Relaxed structures from a DFT study of gaseous HfCpF; name: (cyclopentadienyl)fluorohafnium

They can include metastable forms and fragments. An ion may have rearranged or come apart. Learned potentials proposed many of the starting structures.

The neutral form of HfCpF (5 C, 1 F, 5 H and 1 Hf atoms, singlet), relaxed in ωB97X-D3(BJ):
12
pbc="F F F"
Hf 1.339 0.403 0.948
C 0.303 -0.506 -1.181
C -0.185 0.808 -1.013
C -0.998 0.827 0.145
C -1.009 -0.479 0.689
C -0.205 -1.299 -0.131
H 0.958 -0.844 -1.971
H 0.023 1.65 -1.658
H -1.527 1.683 0.537
H -1.54 -0.793 1.575
H -0.005 -2.35 0.024
F 2.847 0.901 2.037

The cation of HfCpF (5 C, 1 F, 5 H and 1 Hf atoms, charge +1, doublet), relaxed in ωB97X-D3(BJ):
12
pbc="F F F"
Hf 1.544 0.409 -0.519
C -0.847 0.566 -0.708
C -0.568 1.156 0.553
C -0.022 0.166 1.394
C 0.045 -1.051 0.664
C -0.486 -0.807 -0.631
H -1.288 1.062 -1.562
H -0.739 2.193 0.813
H 0.302 0.304 2.418
H 0.399 -2.001 1.039
H -0.573 -1.532 -1.429
F 2.234 -0.464 -2.032

The anion of HfCpF (5 C, 1 F, 5 H and 1 Hf atoms, charge -1, doublet), relaxed in ωB97X-D3(BJ):
12
pbc="F F F"
Hf 1.394 0.37 0.927
C 0.215 -0.535 -1.218
C -0.237 0.787 -1.07
C -0.963 0.877 0.137
C -0.962 -0.41 0.744
C -0.224 -1.284 -0.103
H 0.839 -0.901 -2.02
H -0.017 1.606 -1.739
H -1.444 1.764 0.522
H -1.476 -0.687 1.652
H -0.042 -2.334 0.066
F 2.916 0.749 2.101
